Relaxed structures from a DFT study of interstitial Cu at the extrinsic stacking fault on (111) in GaAs (F-43m)

They can include metastable forms, forms that only their symmetry keeps from distorting, and reference structures, such as a clean host or a free molecule. Many lattices were held, and may come from another functional. Learned potentials proposed many of the starting structures, and made any amorphous part.

A periodic cell with the fault and a point defect at one site (84 As, 1 Cu and 84 Ga atoms, charge +1), relaxed in r2SCAN:
169
Lattice="12.0318 -6.9465 0 0 13.8931 0 0 0 22.9622" pbc="T T T"
As 6.018 -3.474 2.431
As 10.028 -3.474 2.434
As 0.001 -0.001 2.43
As 4.013 -0.001 2.43
As 8.023 -0.001 2.432
As 2.007 3.473 2.431
As 6.023 3.475 2.426
As 10.029 3.473 2.431
As -0.001 6.945 2.43
As 4.012 6.945 2.431
As 8.022 6.948 2.431
As 2.007 10.413 2.427
Ga 8.023 -4.63 3.247
Ga 6.018 -1.159 3.242
Ga 10.027 -1.159 3.247
Ga 0.002 2.314 3.244
Ga 4.019 2.318 3.23
Ga 8.025 2.315 3.244
Ga 2.005 5.79 3.241
Ga 6.018 5.789 3.243
Ga 10.026 5.789 3.241
Ga 0.001 9.26 3.243
Ga 4.014 9.26 3.244
Ga 2.007 12.728 3.23
As 8.025 -4.629 5.705
As 6.019 -1.16 5.701
As 10.026 -1.162 5.705
As -0.001 2.316 5.708
As 4.035 2.325 5.69
As 8.03 2.315 5.701
As 2.001 5.792 5.699
As 6.02 5.789 5.701
As 10.022 5.79 5.699
As 0.002 9.259 5.701
As 4.015 9.255 5.701
As 2.009 12.71 5.691
Ga 2.03 1.144 6.422
Ga 8.021 -2.316 6.53
Ga 6.031 1.154 6.517
Ga 10.032 1.154 6.524
Ga 0.002 4.636 6.528
Ga 4.008 4.643 6.511
Ga 8.021 4.629 6.524
Ga 12.021 4.628 6.511
Ga 2.007 8.106 6.524
Ga 6.022 8.103 6.524
Ga 10.024 8.1 6.527
Ga 4.022 11.567 6.517
As 1.958 1.185 8.93
As 8.004 -2.307 9.004
As 12.014 -2.301 8.999
As 6.025 1.163 8.992
As 10.023 1.156 8.996
As 8.014 4.634 8.997
As 11.98 4.618 8.986
As 3.996 4.682 8.986
As 1.998 8.108 8.997
As 6.015 8.107 8.996
As 10.006 8.111 8.999
As 4.01 11.566 8.992
Ga 8.007 -4.621 9.826
Ga 11.993 -4.61 9.818
Ga 10.009 -1.152 9.826
Ga 6 -1.149 9.829
Ga 8.03 2.323 9.816
Ga 12.025 2.306 9.822
Ga 4.059 2.391 9.765
Ga 1.978 5.801 9.832
Ga 6.02 5.798 9.823
Ga 10.001 5.805 9.833
Ga 4.008 9.249 9.815
Ga 1.963 12.655 9.765
Cu 2.784 0.708 11.14
As 8.03 -4.632 12.278
As 6.029 -1.165 12.284
As 10.031 -1.166 12.278
As 0.012 2.309 12.277
As 8.058 2.295 12.269
As 4.045 2.383 12.321
As 1.999 5.801 12.282
As 6.019 5.79 12.275
As 10.012 5.787 12.282
As 4.046 9.24 12.269
As 0.001 9.258 12.275
As 1.964 12.672 12.321
Ga 6.033 -3.48 13.117
Ga 10.031 -3.477 13.112
Ga 8.034 -0.012 13.119
Ga 12.023 -0.001 13.113
Ga 1.992 3.501 13.129
Ga 6.121 3.497 13.129
Ga 10.041 3.477 13.117
Ga 4.013 6.931 13.117
Ga 12 6.943 13.128
Ga 8.017 6.952 13.115
Ga 2.037 10.317 13.13
Ga 4.061 -0.03 13.192
As 6.017 -3.475 15.579
As 10.027 -3.474 15.577
As 4.006 0.003 15.624
As 8.023 -0.001 15.581
As 12.029 -0.001 15.577
As 1.998 3.479 15.588
As 6.023 3.474 15.585
As 10.028 3.474 15.58
As 4.01 6.944 15.58
As 8.02 6.949 15.579
As 12.023 6.95 15.588
As 2.008 10.412 15.586
Ga 8.024 -4.631 16.402
Ga 12.027 -4.628 16.409
Ga 6.028 -1.165 16.41
Ga 10.028 -1.16 16.402
Ga 4.007 2.333 16.405
Ga 8.028 2.312 16.406
Ga 12.028 2.31 16.403
Ga 2.003 5.796 16.406
Ga 6.018 5.794 16.403
Ga 10.02 5.788 16.406
Ga 4.017 9.258 16.406
Ga 1.989 12.73 16.405
As 8.023 -4.631 18.852
As 6.018 -1.16 18.858
As 10.028 -1.16 18.852
As 0 2.315 18.857
As 4.013 2.318 18.854
As 8.024 2.314 18.855
As 2.005 5.789 18.855
As 6.017 5.787 18.853
As 10.026 5.788 18.855
As 0.001 9.261 18.853
As 4.013 9.259 18.855
As 2.004 12.731 18.854
Ga 10.026 -5.79 19.671
Ga 8.025 -2.318 19.672
Ga 2.007 1.157 19.666
Ga 6.019 1.158 19.668
Ga 10.029 1.155 19.67
Ga 0.001 4.631 19.671
Ga 4.011 4.634 19.671
Ga 8.022 4.63 19.67
Ga 12.029 4.629 19.671
Ga 2.006 8.103 19.67
Ga 6.019 8.103 19.67
Ga 4.012 11.575 19.669
As 10.027 -5.789 22.124
As 4.011 -2.317 22.122
As 8.023 -2.317 22.125
As 2.007 1.157 22.121
As 6.017 1.157 22.122
As 10.027 1.157 22.123
As 0.001 4.63 22.124
As 4.011 4.63 22.124
As 8.024 4.631 22.122
As 2.006 8.102 22.122
As 6.017 8.103 22.123
As 0.001 11.576 22.124
Ga 6.017 -3.475 22.937
Ga 10.028 -3.474 22.939
Ga 0.001 0 22.935
Ga 4.012 -0.001 22.935
Ga 8.023 -0.001 22.938
Ga 2.006 3.472 22.936
Ga 6.019 3.473 22.933
Ga 10.028 3.472 22.937
Ga 0 6.945 22.937
Ga 4.012 6.946 22.937
Ga 8.022 6.947 22.938
Ga 2.007 10.417 22.934
